Relaxed structures from a DFT study of Cl at the coincidence interface of Ir(111) with N-terminated wurtzite AlN(000-1)

They can include metastable forms and reference structures, such as a clean host or a free molecule. Learned potentials proposed many of the starting structures, and made any amorphous part.

A periodic cell (Al36ClIr68N36), relaxed in r2SCAN with the first 30 atoms held:
141
Lattice="8.1561 4.7089 0 -8.1561 4.7089 0 0 0 23.4527" pbc="T T T"
N -0.908 1.564 20.079
N -3.626 3.134 20.088
N 1.811 3.134 20.088
N -3.626 6.273 20.079
N 1.811 6.273 20.079
N -0.908 7.843 20.088
N -6.345 4.703 20.174
N -0.908 4.703 20.174
N 4.53 4.703 20.174
Al -2.703 1.592 20.73
Al 2.735 1.592 20.73
Al 0.014 3.104 20.73
Al -2.753 4.704 20.73
Al 2.684 4.704 20.73
Al 8.121 4.704 20.73
Al 0.016 6.301 20.73
Al -2.704 7.813 20.73
Al 2.733 7.813 20.73
Ir -2.273 2.333 23.183
Ir 3.165 2.333 23.183
Ir 0.44 2.362 23.183
Ir -6.345 4.703 23.171
Ir -3.609 4.707 23.183
Ir -0.908 4.703 23.171
Ir 1.828 4.707 23.183
Ir 4.53 4.703 23.171
Ir 7.265 4.707 23.183
Ir 0.446 7.042 23.183
Ir -2.278 7.071 23.183
Ir 3.159 7.071 23.183
Ir 1.817 1.56 1.931
Ir -4.999 3.918 1.94
Ir -2.272 3.933 1.928
Ir 0.436 3.91 1.928
Ir 3.167 3.934 1.934
Ir 5.873 3.911 1.924
Ir -3.63 6.274 1.936
Ir -0.894 6.265 1.94
Ir 1.808 6.272 1.938
Ir 4.536 6.27 1.927
Ir 0.447 8.642 1.928
Ir -0.919 1.562 1.951
Ir -3.625 3.131 4.126
Ir 1.811 3.141 4.127
Ir -2.27 5.507 4.145
Ir 5.889 5.478 4.148
Ir 1.791 7.841 4.146
Ir -0.917 7.852 4.121
Ir 0.465 0.793 4.152
Ir -0.917 3.149 4.155
Ir 4.51 3.149 4.156
Ir -4.988 5.484 4.158
Ir 0.448 5.475 4.157
Ir 3.175 5.494 4.155
Ir -2.263 2.348 6.348
Ir -3.635 4.695 6.338
Ir 7.242 4.712 6.35
Ir 0.464 2.356 6.367
Ir 3.172 2.372 6.382
Ir -6.345 4.696 6.361
Ir -0.909 4.71 6.384
Ir 1.819 4.701 6.386
Ir 4.51 4.698 6.404
Ir 3.173 7.041 6.353
Ir -2.291 7.068 6.366
Ir 0.442 7.06 6.35
Ir 1.793 1.493 8.534
Ir -0.931 1.556 8.613
Ir -4.952 3.934 8.566
Ir -2.286 3.87 8.586
Ir 5.862 3.938 8.589
Ir 0.442 3.999 8.581
Ir -3.611 6.261 8.597
Ir -0.952 6.308 8.568
Ir 1.785 6.315 8.591
Ir 4.475 6.251 8.569
Ir 0.425 8.608 8.57
Cl 2.188 3.384 10.061
Ir 3.107 5.383 10.647
Ir 0.296 0.517 10.723
Ir -0.735 3.125 10.728
Ir 5.001 3.065 10.749
Ir -2.375 5.25 10.733
Ir -5.061 5.631 10.719
Ir 5.748 5.721 10.711
Ir 0.297 5.798 10.717
Ir 2.12 7.852 10.732
N 0.019 0.02 12.723
N -0.036 3.123 12.71
N -2.696 4.724 12.735
N 2.747 4.731 12.716
N -5.401 6.227 12.716
N 5.46 6.233 12.728
N 0.036 6.25 12.728
N 2.694 7.836 12.737
N -2.729 7.832 12.777
Al -3.617 3.124 13.179
Al 1.825 3.13 13.161
Al -0.889 7.838 13.199
Al -0.904 1.558 13.293
Al -6.337 4.698 13.275
Al -0.893 4.702 13.269
Al 4.529 4.694 13.272
Al -3.617 6.262 13.304
Al 1.837 6.256 13.287
N -3.618 3.13 15.116
N 1.818 3.128 15.103
N -0.893 7.841 15.13
N -0.901 1.56 15.184
N -6.339 4.702 15.17
N -0.897 4.702 15.165
N 4.536 4.7 15.173
N -3.619 6.267 15.193
N 1.819 6.27 15.184
Al -5.426 3.136 15.73
Al 0.013 3.136 15.728
Al -2.709 4.69 15.733
Al 2.726 4.691 15.727
Al -5.441 6.273 15.732
Al 0.002 6.272 15.735
Al 5.433 6.271 15.733
Al -2.706 7.846 15.731
Al 0.009 9.403 15.738
N -5.433 3.14 17.632
N 0.005 3.14 17.63
N -2.708 4.695 17.633
N 2.727 4.694 17.631
N -5.443 6.269 17.633
N -0.004 6.268 17.635
N 5.432 6.269 17.633
N -2.714 7.849 17.633
N 0.01 9.406 17.637
Al -0.904 1.563 18.191
Al -3.622 3.132 18.206
Al 1.814 3.132 18.206
Al -6.341 4.702 18.228
Al -0.903 4.701 18.228
Al 4.533 4.701 18.226
Al -3.622 6.272 18.189
Al 1.816 6.271 18.19
Al -0.904 7.841 18.206

A periodic cell (Al36ClIr69N36), relaxed in r2SCAN with the first 30 atoms held:
142
Lattice="8.1561 4.7089 0 -8.1561 4.7089 0 0 0 23.4527" pbc="T T T"
N -0.908 1.564 20.079
N -3.626 3.134 20.088
N 1.811 3.134 20.088
N -3.626 6.273 20.079
N 1.811 6.273 20.079
N -0.908 7.843 20.088
N -6.345 4.703 20.174
N -0.908 4.703 20.174
N 4.53 4.703 20.174
Al -2.703 1.592 20.73
Al 2.735 1.592 20.73
Al 0.014 3.104 20.73
Al -2.753 4.704 20.73
Al 2.684 4.704 20.73
Al 8.121 4.704 20.73
Al 0.016 6.301 20.73
Al -2.704 7.813 20.73
Al 2.733 7.813 20.73
Ir -2.273 2.333 23.183
Ir 3.165 2.333 23.183
Ir 0.44 2.362 23.183
Ir -6.345 4.703 23.171
Ir -3.609 4.707 23.183
Ir -0.908 4.703 23.171
Ir 1.828 4.707 23.183
Ir 4.53 4.703 23.171
Ir 7.265 4.707 23.183
Ir 0.446 7.042 23.183
Ir -2.278 7.071 23.183
Ir 3.159 7.071 23.183
Ir -0.905 1.564 1.933
Ir 1.822 1.558 1.928
Ir -4.994 3.913 1.921
Ir -2.264 3.928 1.937
Ir 0.442 3.912 1.923
Ir 3.167 3.934 1.921
Ir 5.873 3.908 1.936
Ir -3.627 6.276 1.932
Ir -0.897 6.266 1.922
Ir 1.81 6.28 1.944
Ir 4.544 6.268 1.922
Ir 0.451 8.643 1.921
Ir -3.632 3.135 4.119
Ir -0.912 3.128 4.138
Ir 1.815 3.132 4.118
Ir -4.975 5.484 4.132
Ir -2.256 5.499 4.147
Ir 0.453 5.472 4.147
Ir 3.178 5.495 4.129
Ir 5.894 5.48 4.148
Ir -0.897 7.843 4.112
Ir 1.804 7.849 4.142
Ir 0.471 0.785 4.152
Ir 4.521 3.14 4.157
Ir -2.262 2.37 6.336
Ir -3.649 4.718 6.35
Ir -2.256 7.06 6.34
Ir 0.468 7.071 6.34
Ir 3.174 7.054 6.343
Ir 0.476 2.341 6.37
Ir 3.158 2.337 6.382
Ir -6.334 4.728 6.378
Ir -0.904 4.703 6.361
Ir 1.816 4.692 6.353
Ir 4.534 4.709 6.352
Ir 7.266 4.726 6.356
Ir 3.217 3.93 8.531
Ir 0.45 3.953 8.521
Ir 5.894 3.972 8.531
Ir -0.936 6.255 8.539
Ir 0.529 8.668 8.541
Ir -0.923 1.6 8.566
Ir -2.288 3.892 8.556
Ir -4.978 3.986 8.575
Ir -3.634 6.282 8.575
Ir 1.84 6.279 8.587
Ir 4.505 6.327 8.588
Cl 1.641 2.522 10.391
Ir -0.901 7.851 10.588
Ir 0.298 0.614 10.723
Ir 4.72 3.118 10.723
Ir -0.775 3.172 10.71
Ir -2.384 5.255 10.731
Ir 3.068 5.32 10.71
Ir -4.987 5.572 10.688
Ir 5.774 5.628 10.726
Ir 0.371 5.654 10.74
Ir 2.01 7.852 10.701
N -0.076 3.137 12.748
N -2.709 4.728 12.739
N 2.725 4.729 12.718
N 5.448 6.23 12.724
N 2.664 7.828 12.721
N 0.013 0.032 12.802
N 5.381 3.117 12.776
N -5.405 6.211 12.767
N 0.016 6.232 12.78
Al -3.639 3.125 13.162
Al 1.8 3.116 13.175
Al -0.925 1.571 13.315
Al -6.339 4.694 13.299
Al -0.922 4.696 13.306
Al 4.514 4.698 13.286
Al -3.639 6.252 13.318
Al 1.813 6.263 13.307
Al -0.917 7.84 13.282
N -3.633 3.127 15.111
N 1.803 3.127 15.117
N -0.918 1.561 15.207
N -6.348 4.692 15.194
N -0.916 4.701 15.196
N 4.522 4.698 15.181
N -3.626 6.265 15.212
N 1.809 6.266 15.199
N -0.914 7.837 15.172
Al -0.001 3.135 15.742
Al -2.726 4.685 15.746
Al 2.712 4.687 15.741
Al -5.45 6.269 15.736
Al 5.418 6.272 15.742
Al 2.722 7.84 15.743
Al 5.427 3.134 15.756
Al -0.009 6.264 15.757
Al 0 9.408 15.752
N -0.001 3.139 17.64
N 5.432 3.14 17.648
N -2.718 4.691 17.643
N 2.72 4.693 17.639
N -5.451 6.269 17.638
N -0.01 6.266 17.648
N 5.423 6.268 17.64
N 2.718 7.846 17.641
N 0.003 9.406 17.646
Al -0.911 1.563 18.194
Al -3.629 3.13 18.213
Al 1.808 3.13 18.21
Al -6.346 4.701 18.231
Al -0.911 4.699 18.233
Al 4.525 4.702 18.234
Al -3.631 6.269 18.194
Al 1.81 6.269 18.196
Al -0.91 7.841 18.211

A slab (Al36ClIr69N36, net moment 5.9 μB), relaxed in r2SCAN with the first 30 atoms held:
142
Lattice="8.1561 4.7089 0 -8.1561 4.7089 0 0 0 34.36" pbc="T T F"
N -0.908 1.564 13.789
N -3.626 3.134 13.798
N 1.811 3.134 13.798
N -3.626 6.273 13.789
N 1.811 6.273 13.789
N -0.908 7.843 13.798
N -6.345 4.703 13.885
N -0.908 4.703 13.885
N 4.53 4.703 13.885
Al -2.703 1.592 14.441
Al 2.735 1.592 14.441
Al 0.014 3.104 14.441
Al -2.753 4.704 14.441
Al 2.684 4.704 14.441
Al 8.121 4.704 14.441
Al 0.016 6.301 14.441
Al -2.704 7.813 14.441
Al 2.733 7.813 14.441
Ir -2.273 2.333 16.893
Ir 3.165 2.333 16.893
Ir 0.44 2.362 16.893
Ir -6.345 4.703 16.882
Ir -3.609 4.707 16.893
Ir -0.908 4.703 16.882
Ir 1.828 4.707 16.893
Ir 4.53 4.703 16.882
Ir 7.265 4.707 16.893
Ir 0.446 7.042 16.893
Ir -2.278 7.071 16.893
Ir 3.159 7.071 16.893
N -2.717 1.568 6.5
N -5.436 6.277 6.5
N 0.001 6.277 6.5
N 0.001 3.136 6.635
N -2.719 4.707 6.635
N 2.719 4.707 6.635
N -2.718 7.845 6.635
N 2.72 7.845 6.635
N 0 9.416 6.635
Al -0.978 1.567 6.965
Al -3.588 3.074 6.965
Al 1.85 3.074 6.965
Al -6.306 4.77 6.956
Al -0.869 4.77 6.956
Al 4.568 4.77 6.956
Al -3.697 6.276 6.965
Al 1.74 6.276 6.966
Al -0.869 7.783 6.965
N -0.892 1.565 8.91
N -3.633 3.148 8.908
N 1.804 3.148 8.908
N -6.352 4.691 8.896
N -0.915 4.691 8.896
N 4.522 4.691 8.896
N -3.61 6.274 8.91
N 1.827 6.274 8.91
N -0.915 7.857 8.908
Al -5.441 6.271 9.41
Al -0.003 6.271 9.41
Al 5.434 6.271 9.41
Al -0.003 3.139 9.451
Al 5.435 3.139 9.451
Al -2.715 4.704 9.451
Al 2.722 4.704 9.451
Al 2.716 7.848 9.451
Al 0.004 9.413 9.451
N -5.443 6.267 11.341
N -0.006 6.267 11.341
N 5.431 6.266 11.34
N -5.442 3.143 11.362
N -0.005 3.143 11.362
N 5.432 3.143 11.362
N -2.711 4.703 11.362
N 2.726 4.703 11.362
N 0.008 9.412 11.362
Al -0.91 1.565 11.893
Al -3.625 3.132 11.898
Al 1.812 3.132 11.898
Al -6.343 4.706 11.927
Al -0.906 4.706 11.927
Al 4.531 4.706 11.927
Al -3.628 6.274 11.893
Al 1.809 6.274 11.893
Al -0.906 7.841 11.898
Ir -0.909 1.563 19.11
Ir 1.821 1.558 19.094
Ir -4.997 3.911 19.088
Ir -2.27 3.931 19.094
Ir 0.44 3.913 19.094
Ir 3.168 3.93 19.091
Ir 5.876 3.911 19.093
Ir -3.628 6.273 19.11
Ir -0.899 6.267 19.09
Ir 1.809 6.272 19.11
Ir 4.538 6.267 19.094
Ir 0.45 8.638 19.094
Ir 0.453 0.786 21.323
Ir -3.625 3.133 21.294
Ir -0.916 3.136 21.317
Ir 1.808 3.132 21.291
Ir 4.523 3.14 21.315
Ir -4.989 5.477 21.309
Ir -2.261 5.49 21.316
Ir 0.447 5.479 21.312
Ir 3.179 5.495 21.317
Ir 5.889 5.481 21.312
Ir -0.908 7.846 21.291
Ir 1.804 7.851 21.311
Ir 3.172 2.349 23.528
Ir -2.275 2.354 23.541
Ir 0.46 2.356 23.544
Ir -6.342 4.703 23.52
Ir -3.63 4.704 23.532
Ir -0.907 4.705 23.52
Ir 1.808 4.704 23.533
Ir 4.529 4.702 23.52
Ir 7.244 4.695 23.542
Ir -2.267 7.059 23.536
Ir 0.452 7.059 23.526
Ir 3.17 7.06 23.536
Ir -0.904 1.565 25.736
Ir 3.135 3.896 25.731
Ir -3.613 6.265 25.744
Ir -0.902 6.312 25.746
Ir 1.823 6.278 25.744
Ir 1.811 1.576 25.765
Ir -4.953 3.904 25.773
Ir -2.281 3.895 25.77
Ir 0.459 3.908 25.777
Ir 5.908 3.922 25.781
Ir 4.543 6.293 25.782
Ir 0.435 8.624 25.754
Ir 4.427 3.131 27.845
Ir 3.186 5.394 27.823
Ir -2.197 5.46 27.824
Ir 1.73 7.843 27.846
Ir 0.526 0.729 27.864
Ir -0.927 3.175 27.868
Ir 5.871 5.493 27.873
Ir -4.967 5.577 27.864
Ir 0.461 5.587 27.861
Cl -0.822 1.558 29.732

A slab (Al36ClIr69N36, net moment 5.9 μB), relaxed in r2SCAN with the first 30 atoms held:
142
Lattice="8.1561 4.7089 0 -8.1561 4.7089 0 0 0 34.36" pbc="T T F"
N -0.908 1.564 13.789
N -3.626 3.134 13.798
N 1.811 3.134 13.798
N -3.626 6.273 13.789
N 1.811 6.273 13.789
N -0.908 7.843 13.798
N -6.345 4.703 13.885
N -0.908 4.703 13.885
N 4.53 4.703 13.885
Al -2.703 1.592 14.441
Al 2.735 1.592 14.441
Al 0.014 3.104 14.441
Al -2.753 4.704 14.441
Al 2.684 4.704 14.441
Al 8.121 4.704 14.441
Al 0.016 6.301 14.441
Al -2.704 7.813 14.441
Al 2.733 7.813 14.441
Ir -2.273 2.333 16.893
Ir 3.165 2.333 16.893
Ir 0.44 2.362 16.893
Ir -6.345 4.703 16.882
Ir -3.609 4.707 16.893
Ir -0.908 4.703 16.882
Ir 1.828 4.707 16.893
Ir 4.53 4.703 16.882
Ir 7.265 4.707 16.893
Ir 0.446 7.042 16.893
Ir -2.278 7.071 16.893
Ir 3.159 7.071 16.893
N -2.717 1.568 6.5
N -5.436 6.277 6.5
N 0.002 6.277 6.5
N 0.001 3.136 6.635
N -2.719 4.707 6.635
N 2.718 4.707 6.635
N -2.718 7.845 6.635
N 2.72 7.845 6.635
N 0 9.415 6.635
Al -0.978 1.567 6.965
Al -3.588 3.074 6.965
Al 1.849 3.074 6.965
Al -6.307 4.769 6.956
Al -0.869 4.769 6.956
Al 4.568 4.769 6.956
Al -3.697 6.276 6.965
Al 1.74 6.276 6.966
Al -0.869 7.783 6.965
N -0.892 1.565 8.91
N -3.633 3.148 8.908
N 1.804 3.148 8.908
N -6.352 4.691 8.896
N -0.915 4.691 8.896
N 4.522 4.691 8.896
N -3.61 6.274 8.91
N 1.827 6.274 8.91
N -0.915 7.857 8.908
Al -5.441 6.271 9.41
Al -0.003 6.271 9.41
Al 5.434 6.271 9.41
Al -0.003 3.139 9.451
Al 5.435 3.139 9.451
Al -2.715 4.704 9.451
Al 2.722 4.704 9.451
Al 2.716 7.848 9.451
Al 0.004 9.413 9.451
N -5.443 6.266 11.341
N -0.006 6.267 11.341
N 5.431 6.266 11.34
N -5.442 3.142 11.362
N -0.005 3.143 11.362
N 5.433 3.142 11.362
N -2.711 4.703 11.362
N 2.727 4.703 11.362
N 0.008 9.412 11.362
Al -0.91 1.565 11.893
Al -3.625 3.132 11.898
Al 1.813 3.132 11.898
Al -6.343 4.706 11.927
Al -0.906 4.706 11.927
Al 4.531 4.706 11.926
Al -3.628 6.274 11.893
Al 1.809 6.274 11.893
Al -0.906 7.841 11.898
Ir -0.909 1.563 19.109
Ir 1.821 1.558 19.091
Ir -4.997 3.914 19.093
Ir -2.269 3.931 19.09
Ir 0.439 3.911 19.094
Ir 3.17 3.93 19.096
Ir 5.879 3.912 19.089
Ir -3.628 6.273 19.109
Ir -0.897 6.267 19.093
Ir 1.81 6.273 19.11
Ir 4.539 6.268 19.093
Ir 0.451 8.641 19.094
Ir 0.461 0.786 21.311
Ir -3.627 3.134 21.292
Ir -0.909 3.141 21.316
Ir 1.812 3.137 21.295
Ir 4.519 3.141 21.316
Ir -4.987 5.483 21.31
Ir -2.256 5.492 21.312
Ir 0.454 5.482 21.313
Ir 3.176 5.494 21.315
Ir 5.886 5.479 21.31
Ir -0.905 7.843 21.292
Ir 1.805 7.843 21.325
Ir 0.458 2.349 23.544
Ir -2.259 2.355 23.517
Ir 3.17 2.351 23.545
Ir -6.343 4.708 23.516
Ir -3.627 4.703 23.525
Ir -0.907 4.709 23.522
Ir 1.812 4.699 23.542
Ir 4.532 4.71 23.522
Ir 7.25 4.702 23.525
Ir -2.269 7.064 23.517
Ir 0.448 7.058 23.549
Ir 3.181 7.058 23.548
Ir -0.906 1.571 25.738
Ir -4.955 3.909 25.747
Ir -2.299 3.894 25.731
Ir 5.926 3.898 25.737
Ir -3.617 6.283 25.74
Ir 0.424 8.614 25.747
Ir 1.815 1.593 25.782
Ir 0.478 3.91 25.778
Ir 3.147 3.909 25.776
Ir -0.891 6.282 25.79
Ir 1.817 6.272 25.762
Ir 4.519 6.282 25.788
Ir 0.401 0.697 27.849
Ir -0.993 3.188 27.822
Ir 4.597 3.195 27.821
Ir -2.315 5.418 27.847
Ir 1.813 7.952 27.823
Ir -4.909 5.417 27.855
Ir 5.957 5.439 27.853
Ir 0.454 5.477 27.887
Ir 3.188 5.475 27.884
Cl 1.82 5.085 29.803

A slab (Al36ClIr69N36, net moment 4.9 μB), relaxed in r2SCAN with the first 30 atoms held:
142
Lattice="8.1561 4.7089 0 -8.1561 4.7089 0 0 0 34.36" pbc="T T F"
N -0.908 1.564 13.789
N -3.626 3.134 13.798
N 1.811 3.134 13.798
N -3.626 6.273 13.789
N 1.811 6.273 13.789
N -0.908 7.843 13.798
N -6.345 4.703 13.885
N -0.908 4.703 13.885
N 4.53 4.703 13.885
Al -2.703 1.592 14.441
Al 2.735 1.592 14.441
Al 0.014 3.104 14.441
Al -2.753 4.704 14.441
Al 2.684 4.704 14.441
Al 8.121 4.704 14.441
Al 0.016 6.301 14.441
Al -2.704 7.813 14.441
Al 2.733 7.813 14.441
Ir -2.273 2.333 16.893
Ir 3.165 2.333 16.893
Ir 0.44 2.362 16.893
Ir -6.345 4.703 16.882
Ir -3.609 4.707 16.893
Ir -0.908 4.703 16.882
Ir 1.828 4.707 16.893
Ir 4.53 4.703 16.882
Ir 7.265 4.707 16.893
Ir 0.446 7.042 16.893
Ir -2.278 7.071 16.893
Ir 3.159 7.071 16.893
Cl 0.003 3.129 4.68
N 0.001 3.136 6.472
N -5.434 6.277 6.514
N 0.001 6.279 6.514
N 5.438 6.276 6.514
N 0.002 0.001 6.633
N -2.717 4.703 6.633
N 2.714 4.707 6.633
N -2.718 7.845 6.638
N 2.72 7.845 6.633
Al -0.981 1.561 6.967
Al -3.591 3.073 6.965
Al 1.856 3.075 6.966
Al -6.305 4.768 6.956
Al -0.873 4.775 6.959
Al 4.565 4.768 6.961
Al -3.694 6.274 6.97
Al 1.741 6.279 6.965
Al -0.869 7.786 6.969
N -0.885 1.576 8.896
N 1.791 3.149 8.895
N -3.634 3.15 8.909
N -6.354 4.69 8.896
N -0.909 4.68 8.883
N 4.52 4.688 8.899
N -3.607 6.274 8.913
N 1.829 6.274 8.91
N -0.916 7.86 8.911
Al -8.153 4.708 9.45
Al 2.719 4.701 9.45
Al -5.443 6.273 9.403
Al -0.004 6.268 9.404
Al 5.436 6.271 9.403
Al -0.003 3.139 9.47
Al 5.435 3.139 9.454
Al -2.711 4.703 9.45
Al 2.716 7.848 9.452
N -5.444 6.268 11.337
N -0.007 6.266 11.337
N 5.432 6.267 11.337
N -5.442 3.143 11.362
N -0.005 3.143 11.369
N 5.432 3.143 11.364
N -8.149 4.706 11.361
N -2.709 4.703 11.361
N 2.725 4.702 11.361
Al -0.912 1.563 11.896
Al -3.624 3.132 11.897
Al 1.815 3.131 11.901
Al -6.343 4.707 11.926
Al -0.906 4.708 11.931
Al 4.531 4.707 11.925
Al -3.629 6.273 11.892
Al 1.808 6.273 11.892
Al -0.906 7.841 11.897
Ir -0.908 1.563 19.11
Ir 1.822 1.558 19.092
Ir -4.996 3.912 19.091
Ir -2.268 3.93 19.093
Ir 0.442 3.912 19.091
Ir 3.17 3.93 19.093
Ir 5.879 3.912 19.091
Ir -3.627 6.272 19.11
Ir -0.897 6.266 19.093
Ir 1.81 6.272 19.11
Ir 4.54 6.266 19.093
Ir 0.451 8.639 19.093
Ir 0.458 0.785 21.32
Ir -3.625 3.134 21.294
Ir -0.913 3.139 21.312
Ir 1.812 3.134 21.294
Ir 4.525 3.139 21.312
Ir -4.985 5.479 21.31
Ir -2.261 5.494 21.32
Ir 0.452 5.479 21.311
Ir 3.176 5.494 21.32
Ir 5.89 5.479 21.31
Ir -0.906 7.843 21.294
Ir 1.806 7.848 21.312
Ir -2.265 2.352 23.531
Ir 0.458 2.353 23.541
Ir 3.172 2.352 23.531
Ir -6.34 4.702 23.516
Ir -3.626 4.701 23.541
Ir -0.902 4.702 23.516
Ir 1.811 4.701 23.541
Ir 4.535 4.702 23.516
Ir 7.248 4.701 23.541
Ir -2.26 7.062 23.541
Ir 0.454 7.061 23.531
Ir 3.177 7.061 23.541
Ir -0.892 1.562 25.747
Ir -2.286 3.899 25.749
Ir 3.152 3.898 25.749
Ir -3.611 6.27 25.747
Ir 1.827 6.27 25.747
Ir 0.433 8.607 25.748
Ir 1.823 1.591 25.752
Ir -4.96 3.907 25.774
Ir 0.478 3.907 25.774
Ir 5.915 3.907 25.774
Ir -0.895 6.3 25.752
Ir 4.542 6.3 25.752
Ir 0.529 0.725 27.828
Ir -2.187 5.436 27.828
Ir 3.249 5.433 27.828
Ir -0.995 3.127 27.857
Ir 4.443 3.125 27.858
Ir -5.003 5.583 27.863
Ir 0.436 5.583 27.863
Ir 5.873 5.583 27.863
Ir 1.723 7.835 27.857

A slab (Al36ClIr69N36, net moment 5.9 μB), relaxed in r2SCAN with the first 30 atoms held:
142
Lattice="8.1561 4.7089 0 -8.1561 4.7089 0 0 0 34.36" pbc="T T F"
N -0.908 1.564 13.789
N -3.626 3.134 13.798
N 1.811 3.134 13.798
N -3.626 6.273 13.789
N 1.811 6.273 13.789
N -0.908 7.843 13.798
N -6.345 4.703 13.885
N -0.908 4.703 13.885
N 4.53 4.703 13.885
Al -2.703 1.592 14.441
Al 2.735 1.592 14.441
Al 0.014 3.104 14.441
Al -2.753 4.704 14.441
Al 2.684 4.704 14.441
Al 8.121 4.704 14.441
Al 0.016 6.301 14.441
Al -2.704 7.813 14.441
Al 2.733 7.813 14.441
Ir -2.273 2.333 16.893
Ir 3.165 2.333 16.893
Ir 0.44 2.362 16.893
Ir -6.345 4.703 16.882
Ir -3.609 4.707 16.893
Ir -0.908 4.703 16.882
Ir 1.828 4.707 16.893
Ir 4.53 4.703 16.882
Ir 7.265 4.707 16.893
Ir 0.446 7.042 16.893
Ir -2.278 7.071 16.893
Ir 3.159 7.071 16.893
N -2.717 1.568 6.5
N -5.436 6.277 6.499
N 0.001 6.277 6.5
N 0.001 3.136 6.635
N -2.719 4.707 6.635
N 2.718 4.707 6.635
N -2.718 7.845 6.635
N 2.72 7.845 6.635
N 0 9.415 6.635
Al -0.979 1.567 6.965
Al -3.588 3.074 6.965
Al 1.849 3.074 6.965
Al -6.307 4.769 6.956
Al -0.869 4.769 6.956
Al 4.568 4.769 6.956
Al -3.697 6.276 6.965
Al 1.74 6.276 6.965
Al -0.869 7.783 6.965
N -0.892 1.565 8.91
N -3.633 3.148 8.908
N 1.804 3.148 8.908
N -6.352 4.691 8.896
N -0.915 4.691 8.896
N 4.522 4.691 8.896
N -3.61 6.274 8.91
N 1.827 6.274 8.91
N -0.915 7.857 8.908
Al -5.441 6.271 9.41
Al -0.003 6.271 9.41
Al 5.434 6.271 9.41
Al -0.003 3.139 9.451
Al 5.435 3.139 9.451
Al -2.715 4.704 9.451
Al 2.722 4.704 9.451
Al 2.716 7.848 9.451
Al 0.004 9.413 9.451
N -5.443 6.267 11.34
N -0.006 6.267 11.341
N 5.431 6.267 11.34
N -5.442 3.142 11.362
N -0.005 3.143 11.362
N 5.432 3.143 11.362
N -2.711 4.703 11.362
N 2.726 4.703 11.362
N 0.008 9.412 11.362
Al -0.91 1.565 11.893
Al -3.625 3.132 11.898
Al 1.813 3.132 11.898
Al -6.343 4.706 11.928
Al -0.906 4.706 11.927
Al 4.531 4.706 11.927
Al -3.628 6.274 11.893
Al 1.809 6.274 11.893
Al -0.906 7.841 11.898
Ir -0.912 1.565 19.109
Ir 1.819 1.559 19.093
Ir -4.997 3.912 19.092
Ir -2.27 3.93 19.094
Ir 0.44 3.914 19.089
Ir 3.166 3.931 19.093
Ir 5.876 3.912 19.089
Ir -3.628 6.273 19.11
Ir -0.9 6.267 19.092
Ir 1.809 6.272 19.11
Ir 4.538 6.267 19.093
Ir 0.448 8.639 19.094
Ir 0.456 0.784 21.316
Ir -3.632 3.136 21.292
Ir -0.912 3.138 21.314
Ir 1.809 3.132 21.293
Ir 4.518 3.14 21.31
Ir -4.99 5.481 21.312
Ir -2.267 5.492 21.322
Ir 0.448 5.483 21.31
Ir 3.174 5.498 21.322
Ir 5.89 5.478 21.314
Ir -0.908 7.845 21.293
Ir 1.801 7.85 21.313
Ir -2.27 2.354 23.527
Ir 0.455 2.353 23.544
Ir 3.171 2.355 23.538
Ir -6.345 4.704 23.518
Ir -3.628 4.706 23.545
Ir -0.907 4.703 23.514
Ir 1.805 4.696 23.533
Ir 4.53 4.704 23.514
Ir 7.245 4.701 23.544
Ir -2.26 7.068 23.532
Ir 0.449 7.058 23.536
Ir 3.172 7.058 23.544
Ir -2.289 3.893 25.737
Ir 3.137 3.912 25.749
Ir -0.916 6.304 25.748
Ir 4.543 6.303 25.738
Ir -0.877 1.551 25.771
Ir 1.823 1.588 25.759
Ir -4.978 3.916 25.752
Ir 0.475 3.909 25.767
Ir 5.911 3.905 25.768
Ir -3.635 6.271 25.764
Ir 1.813 6.287 25.766
Ir 0.435 8.607 25.759
Ir 0.466 0.757 27.841
Ir -0.992 3.144 27.85
Ir 4.448 3.186 27.845
Ir -2.229 5.406 27.825
Ir 0.375 5.542 27.847
Ir 3.261 5.488 27.825
Ir -4.912 5.619 27.915
Ir 5.853 5.569 27.854
Ir 1.735 7.732 27.907
Cl -6.303 4.686 29.702
